Relaxed surfaces of KHf12B16Bi7 (P3m1)

Miller indices refer to the conventional cell with roughly a = 6.4 Å, c = 16.3 Å. A slab's termination, or an adsorbate's site, needn't be the most stable one. Unless it was free, the lattice is the bulk crystal's, which may come from another functional.

A (11-21) slab (64 B, 28 Bi, 48 Hf and 4 K atoms, net moment 2 μB), relaxed in r2SCAN+rVV10 with the first 52 atoms held:
144
Lattice="11.0958 0 0 5.5479 16.7508 0 0 0 27.8624" pbc="T T F"
B 5.548 8.419 11.902
B 7.397 8.407 11.899
B 11.096 8.419 11.902
B 12.945 8.406 11.899
Bi 2.768 0.649 12.009
Bi 8.316 0.645 12.03
Hf 9.247 10.049 12.219
Hf 3.695 10.05 12.22
Hf 6.464 3.097 12.482
Hf 12.012 3.091 12.51
Bi 7.401 12.502 12.697
Bi 12.945 12.549 12.706
B 2.773 4.727 12.813
B 4.623 4.718 12.813
B 8.321 4.727 12.815
B 10.171 4.718 12.812
Hf 6.473 6.41 13.143
Hf 12.021 6.411 13.141
K 5.548 15.523 13.286
B 2.774 8.112 13.473
B 4.623 8.1 13.471
B 8.322 8.112 13.474
B 10.171 8.101 13.471
Bi 5.56 0.341 13.591
Hf 6.474 9.744 13.794
Hf 12.022 9.745 13.789
Hf 3.699 2.795 14.069
Hf 9.263 2.788 14.068
Bi 4.621 12.195 14.273
Bi 10.169 12.196 14.266
B 1.85 4.412 14.384
B 5.549 4.421 14.386
B 7.397 4.401 14.382
B 11.096 4.425 14.387
Hf 3.699 6.102 14.714
Hf 9.245 6.104 14.714
B 5.548 7.806 15.046
B 7.397 7.793 15.043
B 11.096 7.806 15.046
B 12.945 7.794 15.043
Bi 2.768 0.033 15.174
Bi 8.316 0.037 15.153
Hf 3.699 9.436 15.363
Hf 9.243 9.438 15.364
Hf 0.916 2.484 15.626
Hf 6.464 2.479 15.654
Bi 12.949 11.889 15.841
Bi 7.397 11.937 15.85
B 2.773 4.114 15.959
B 4.623 4.106 15.956
B 8.321 4.115 15.957
B 10.171 4.105 15.957
Bi 11.999 10.395 7.184
Bi 9.939 12.961 7.591
Bi 6.467 10.969 7.747
Hf 9.217 4.272 7.817
Hf 3.7 4.354 7.775
B 5.583 5.623 8.225
B 7.363 5.59 8.227
B 11.135 5.598 8.207
B 12.92 5.621 8.209
Bi 8.319 1.554 8.353
Hf 9.242 7.249 8.491
Hf 3.706 7.295 8.503
Bi 3.342 1.6 8.556
B 5.552 8.895 8.846
B 7.373 8.862 8.826
Bi 13.098 12.908 8.832
B 11.108 8.881 8.866
B 12.93 8.857 8.882
Hf 9.232 10.401 8.906
Hf 3.67 10.428 8.962
Hf 6.447 3.698 9.377
Hf 12.071 3.723 9.387
B 4.624 5.342 9.739
B 8.316 5.337 9.746
B 10.179 5.305 9.735
B 2.783 5.355 9.741
K 11.301 16.062 9.745
Hf 6.469 7.013 10.019
Hf 12.015 6.993 10.015
Bi 11.112 0.993 10.179
B 4.626 8.695 10.361
B 8.324 8.709 10.353
B 10.158 8.687 10.358
B 13.877 8.711 10.375
Hf 12.037 10.331 10.613
Bi 4.721 12.741 10.608
Hf 6.476 10.307 10.679
Bi 10.034 12.755 10.67
Hf 9.235 3.398 10.946
Hf 3.704 3.412 10.952
B 1.857 4.995 11.271
B 5.541 5.009 11.265
B 7.401 4.994 11.265
B 11.092 5.004 11.271
Hf 3.701 6.717 11.615
Hf 9.246 6.713 11.604
Hf 6.471 5.806 16.234
Hf 12.012 5.81 16.233
B 2.764 7.506 16.588
B 4.633 7.498 16.588
B 8.312 7.504 16.594
B 10.174 7.493 16.589
Hf 6.482 9.117 16.94
Hf 12.022 9.107 16.939
K 11.165 14.936 16.865
Bi 5.732 16.595 17.045
Hf 3.685 2.216 17.256
Hf 9.234 2.2 17.262
B 1.841 3.826 17.475
B 5.537 3.838 17.489
B 7.392 3.796 17.494
B 11.098 3.825 17.491
Hf 3.694 5.504 17.828
Hf 9.246 5.479 17.844
Bi 4.694 11.475 17.928
Bi 10.188 11.473 17.997
B 7.384 7.134 18.125
B 12.931 7.146 18.119
B 5.54 7.166 18.131
B 11.085 7.164 18.127
Hf 3.659 8.725 18.476
Hf 9.211 8.711 18.487
Hf 0.984 2.13 18.924
Hf 6.417 2.073 18.934
B 10.153 3.531 19.012
B 2.802 3.609 18.996
B 4.588 3.59 18.998
B 8.333 3.562 19.005
Bi 14.016 16.533 19.013
Bi 8.798 16.603 18.971
Hf 6.467 5.156 19.391
Hf 12.014 5.183 19.383
Bi 12.944 10.952 19.547
B 4.575 6.855 19.649
B 8.335 6.838 19.658
B 2.786 6.865 19.657
B 10.126 6.851 19.653
Bi 7.409 10.89 19.657
K 6.067 14.286 19.754
Hf 6.49 8.132 20.083
Hf 12.035 8.16 20.07
Bi 11.475 16.276 20.525

A (10-11) slab (32 B, 14 Bi, 24 Hf and 2 K atoms, net moment 0.8 μB), relaxed in r2SCAN+rVV10 with the first 30 atoms held:
72
Lattice="6.4062 0 0 3.2031 17.3525 0 0 0 26.0762" pbc="T T F"
Hf 3.203 7.927 11.171
Hf 6.406 7.926 11.167
K 3.203 13.802 11.198
B 3.203 2.475 11.28
B 6.406 2.485 11.283
B 1.602 6.057 11.513
B 4.804 6.057 11.513
Hf 1.587 0.619 11.638
Hf 4.819 0.619 11.638
Bi 6.406 15.32 11.698
B 3.203 5.749 12.385
B 6.406 5.75 12.385
Hf 1.603 3.823 12.71
Hf 4.803 3.823 12.71
B 3.203 1.903 13.037
B 6.406 1.906 13.039
Bi 3.203 9.749 13.734
Bi 6.406 9.705 13.715
Hf 1.605 7.042 13.795
Hf 4.802 7.042 13.795
B 1.602 1.598 13.912
B 4.804 1.598 13.912
B 3.203 5.17 14.141
B 6.406 5.171 14.141
Hf 3.203 17.093 14.243
Bi 4.794 14.428 14.343
Bi 8.018 14.428 14.343
Hf 6.406 17.095 14.261
B 1.602 4.863 15.013
B 4.805 4.863 15.013
Bi 6.406 10.601 6.944
Bi 3.203 10.998 7.583
B 6.406 3.514 8.186
Hf 1.594 8.463 8.338
Hf 4.812 8.463 8.338
B 1.503 3.31 8.732
B 4.903 3.31 8.732
Bi 4.843 16.303 8.841
Bi 7.969 16.303 8.841
Hf 3.203 1.636 9.016
B 3.203 6.967 9.044
B 6.406 6.982 9.046
Hf 6.406 1.448 9.098
B 1.603 6.6 9.793
B 4.803 6.6 9.793
Hf 3.203 4.678 10.037
Hf 6.406 4.709 10.125
B 1.599 2.774 10.441
B 4.807 2.774 10.441
Bi 4.814 10.582 10.607
Bi 7.998 10.582 10.607
Hf 3.203 2.935 15.251
Hf 6.406 2.937 15.26
B 1.592 1.055 15.621
B 4.814 1.055 15.621
B 3.203 0.782 16.446
Hf 3.203 6.055 16.388
Hf 6.406 6.054 16.386
B 6.406 0.764 16.467
B 1.601 4.265 16.809
B 4.805 4.265 16.809
Bi 1.606 8.603 16.762
Bi 4.801 8.603 16.762
K 6.406 12.007 16.899
Hf 4.814 16.353 16.934
Hf 7.999 16.353 16.934
B 6.406 3.845 17.51
B 3.203 3.868 17.477
Bi 3.203 13.903 17.493
Hf 1.645 2.081 17.862
Hf 4.761 2.081 17.862
B 3.203 0.253 18.117

A (11-22) slab (64 B, 28 Bi, 48 Hf and 4 K atoms, net moment 1.4 μB), relaxed in r2SCAN+rVV10 with the first 55 atoms held:
144
Lattice="11.0958 0 0 0 17.6457 0 0 0 27.5007" pbc="T T F"
B 0.002 1.871 11.636
B 1.849 1.853 11.628
B 5.548 1.875 11.637
B 7.398 1.862 11.632
Bi 2.768 15.066 11.609
Bi 8.316 15.058 11.629
Hf 0.926 7.214 12.002
Hf 6.474 7.216 11.996
Hf 3.697 3.469 12.258
Hf 9.247 3.466 12.257
K 0 12.991 12.531
Hf 0.916 17.38 12.537
Hf 6.464 17.39 12.51
B 0 5.084 12.888
B 1.849 5.072 12.883
B 5.548 5.085 12.888
B 7.397 5.073 12.883
Bi 4.621 9.543 12.902
Bi 10.169 9.541 12.909
B 2.773 1.29 13.127
B 4.623 1.281 13.125
B 8.321 1.289 13.129
B 10.171 1.281 13.124
Bi 5.56 14.481 13.111
Hf 3.695 6.634 13.491
Hf 9.247 6.632 13.491
Hf 0.925 2.888 13.749
Hf 6.473 2.887 13.752
Hf 3.699 16.811 14.019
Hf 9.263 16.803 14.016
B 2.774 4.503 14.38
B 4.623 4.492 14.376
B 8.322 4.503 14.38
B 10.171 4.492 14.375
Bi 1.849 9.005 14.415
Bi 7.401 8.961 14.398
B 0 0.712 14.622
B 1.85 0.699 14.617
B 5.549 0.708 14.62
B 7.397 0.69 14.613
Bi 2.768 13.895 14.613
Bi 8.316 13.903 14.593
Hf 0.926 6.053 14.981
Hf 6.474 6.051 14.986
Hf 3.699 2.303 15.242
Hf 9.245 2.306 15.243
K 5.548 11.828 15.515
Hf 0.916 16.227 15.495
Hf 6.464 16.217 15.522
B 0 3.922 15.872
B 1.849 3.91 15.868
B 5.548 3.922 15.872
B 7.397 3.91 15.867
Bi 4.621 8.378 15.893
Bi 10.169 8.38 15.887
Bi 3.776 8.596 7.355
Bi 7.152 10.656 7.665
Hf 0.896 5.168 7.958
Hf 9.198 1.714 8.124
Hf 3.738 1.819 8.101
Bi 1.576 11.033 8.126
Bi 8.266 16.624 8.076
Bi 3.695 16.605 8.411
B 2.77 6.603 8.473
B 10.179 6.646 8.473
B 4.545 6.655 8.538
B 8.469 6.702 8.557
Hf 6.537 7.926 8.591
B 0.042 3.035 8.751
B 1.832 3.048 8.755
B 5.601 2.989 8.761
B 7.365 2.953 8.757
Hf 0.911 8.172 8.841
Bi 9.868 10.585 9.221
K 5.896 13.798 9.194
Hf 9.257 4.582 9.324
Hf 3.696 4.601 9.351
Hf 0.98 0.94 9.546
Hf 6.449 0.887 9.545
Bi 11.068 15.79 9.813
B 5.552 6.202 9.895
B 7.446 6.172 9.911
B 0.014 6.198 9.961
B 1.849 6.209 9.955
B 4.634 2.444 10.203
B 8.31 2.436 10.204
B 10.178 2.429 10.181
B 2.79 2.465 10.193
Hf 9.28 7.792 10.44
Hf 3.709 7.768 10.493
Bi 6.915 10.101 10.692
Hf 0.929 4.043 10.831
Hf 6.479 4.05 10.787
Hf 9.244 0.328 11.027
Bi 1.972 10.239 11.026
Hf 3.698 0.35 11.058
B 2.789 5.675 11.42
B 4.638 5.665 11.405
B 8.321 5.673 11.412
B 10.17 5.66 11.413
B 2.757 0.118 16.098
B 4.607 0.101 16.087
B 8.323 0.131 16.088
B 10.176 0.119 16.091
Hf 3.717 5.459 16.483
Hf 9.244 5.46 16.482
Hf 0.92 1.739 16.723
Hf 6.465 1.737 16.663
Bi 0.287 13.411 16.779
Hf 3.718 15.597 17.084
Hf 9.234 15.688 17.059
B 4.611 3.31 17.306
B 8.315 3.33 17.315
B 10.166 3.333 17.296
B 2.757 3.355 17.308
B 1.869 17.222 17.566
B 5.539 17.235 17.555
B 7.382 17.245 17.553
B 11.061 17.261 17.587
Bi 8.081 12.972 17.704
Hf 0.882 4.826 17.928
Hf 6.441 4.797 17.949
Bi 1.965 7.608 17.924
Bi 7.422 7.629 17.873
Hf 3.676 1.202 18.177
Hf 9.238 1.203 18.175
Bi 4.654 12.955 18.388
B 5.553 2.722 18.749
Hf 6.471 15.324 18.698
B 7.347 2.728 18.754
B 0.011 2.797 18.763
B 1.797 2.803 18.761
K 10.398 10.381 18.877
B 2.904 16.733 18.929
Hf 0.916 15.611 18.985
B 4.599 16.793 19.037
B 10.025 16.759 18.958
B 8.326 16.801 19.055
Hf 3.697 4.037 19.383
Hf 9.271 4.008 19.393
Bi 10.171 6.783 19.447
Bi 4.694 6.801 19.48
Bi 1.826 12.907 19.498
Hf 6.458 0.601 19.554
